Relaxed structures: Pm-3m TaIr3(110) on F-43m BeTe(110)

1 cell of TaIr3(110) on 1 of BeTe(110), with [001] along [1-10]; the film is strained by +2.7% and +2.7% in the plane and −1.0% along its normal. The learned potential PET-MAD placed the film on the substrate, for up to three pairs of terminations. DFT then relaxed up to 6 Å on each side of the interface, with the rest of the substrate held and the rest of the film rigid, and the same atoms of each slab alone.

The interface (10 Be, 15 Ir, 5 Ta and 10 Te atoms), relaxed in r2SCAN+rVV10:
40
Lattice="3.9915 0 0 0 5.6448 0 0 0 46.08" pbc="T T F"
Te 0.005 1.301 7.049
Be 2.001 2.413 7.69
Be 0.002 0.013 9.13
Te 1.998 4.237 9.213
Te 0.002 1.399 11.177
Be 1.998 2.812 11.204
Be 0 0 13.174
Te 1.996 4.234 13.174
Te 0 1.411 15.169
Be 1.996 2.822 15.169
Be 0 0 17.165
Te 1.996 4.234 17.165
Te 0 1.411 19.161
Be 1.996 2.822 19.161
Be 0.002 5.626 21.119
Te 1.998 4.243 21.171
Te 0.004 1.418 23.063
Be 2.001 2.811 23.138
Be 0.009 0.717 25.335
Te 2.007 3.637 25.54
Ir 0.013 2.162 26.989
Ir 0.013 4.925 26.954
Ir 2.009 0.715 28.309
Ta 2.01 3.509 28.399
Ir 0.013 2.094 29.709
Ir 0.013 4.948 29.692
Ta 2.009 0.696 30.987
Ir 2.009 3.527 31.044
Ir 0.014 2.111 32.391
Ir 0.013 4.932 32.395
Ir 2.009 0.699 33.753
Ta 2.009 3.52 33.754
Ir 0.014 2.103 35.127
Ir 0.014 4.938 35.126
Ta 2.006 0.699 36.479
Ir 2.009 3.521 36.469
Ir 0.013 2.131 37.931
Ir 0.013 4.904 37.932
Ir 2.007 0.692 39.042
Ta 2.01 3.523 38.998

The strained slab of Pm-3m TaIr3(110) alone (15 Ir and 5 Ta atoms), relaxed in r2SCAN+rVV10:
20
Lattice="3.9915 0 0 0 5.6448 0 0 0 25.6" pbc="T T F"
Ir 0.017 2.163 6.84
Ir 0.017 4.879 6.84
Ta 2.013 3.521 8.011
Ir 2.013 0.698 8.085
Ir 0.018 2.1 9.444
Ir 0.018 4.941 9.445
Ta 2.013 0.698 10.763
Ir 2.013 3.52 10.788
Ir 0.018 2.109 12.128
Ir 0.017 4.93 12.132
Ir 2.013 0.697 13.49
Ta 2.013 3.519 13.49
Ir 0.018 2.101 14.864
Ir 0.018 4.936 14.862
Ta 2.01 0.698 16.216
Ir 2.013 3.519 16.205
Ir 0.016 2.13 17.668
Ir 0.017 4.902 17.669
Ta 2.013 3.521 18.735
Ir 2.011 0.691 18.778

The interface (10 Be, 15 Ir, 5 Ta and 10 Te atoms), relaxed in r2SCAN+rVV10:
40
Lattice="3.9915 0 0 0 5.6448 0 0 0 46.08" pbc="T T F"
Te 0.005 1.301 6.972
Be 2.001 2.413 7.613
Be 0.002 0.013 9.053
Te 1.998 4.237 9.136
Te 0.002 1.399 11.1
Be 1.998 2.812 11.126
Be 0 0 13.097
Te 1.996 4.234 13.097
Te 0 1.411 15.092
Be 1.996 2.822 15.092
Be 0 0 17.088
Te 1.996 4.234 17.088
Te 0 1.411 19.084
Be 1.996 2.822 19.084
Te 1.992 4.245 21.035
Be 3.988 5.641 21.103
Be 1.99 2.673 22.838
Te 3.986 1.347 23.168
Te 1.983 4.045 24.886
Be 3.974 1.993 26.093
Ir 1.978 2.527 27.04
Ta 1.979 5.499 27.167
Ir 3.974 1.126 28.327
Ir 3.974 3.989 28.355
Ta 1.978 2.607 29.749
Ir 1.978 5.396 29.764
Ir 3.974 1.187 31.095
Ir 3.974 4.007 31.09
Ir 1.978 2.591 32.457
Ta 1.978 5.412 32.457
Ir 3.974 1.18 33.815
Ir 3.974 4.001 33.82
Ta 1.978 2.593 35.203
Ir 1.979 5.414 35.187
Ir 3.975 1.183 36.526
Ir 3.973 3.998 36.525
Ir 1.981 2.592 37.875
Ta 1.979 5.418 37.985
Ir 3.974 1.134 39.129
Ir 3.977 4.055 39.126

The strained slab of Pm-3m TaIr3(110) alone (15 Ir and 5 Ta atoms), relaxed in r2SCAN+rVV10:
20
Lattice="3.9915 0 0 0 5.6448 0 0 0 25.6" pbc="T T F"
Ir 1.974 2.566 6.854
Ta 1.974 5.39 6.885
Ir 3.97 1.133 7.926
Ir 3.97 3.997 7.927
Ta 1.974 2.567 9.413
Ir 1.974 5.387 9.391
Ir 3.97 1.155 10.736
Ir 3.97 3.976 10.737
Ir 1.974 2.566 12.108
Ta 1.974 5.388 12.108
Ir 3.97 1.156 13.466
Ir 3.97 3.977 13.471
Ir 1.975 5.39 14.838
Ta 1.973 2.569 14.855
Ir 3.971 1.159 16.177
Ir 3.969 3.974 16.176
Ir 1.977 2.568 17.526
Ta 1.975 5.394 17.636
Ir 3.97 1.11 18.78
Ir 3.973 4.03 18.777
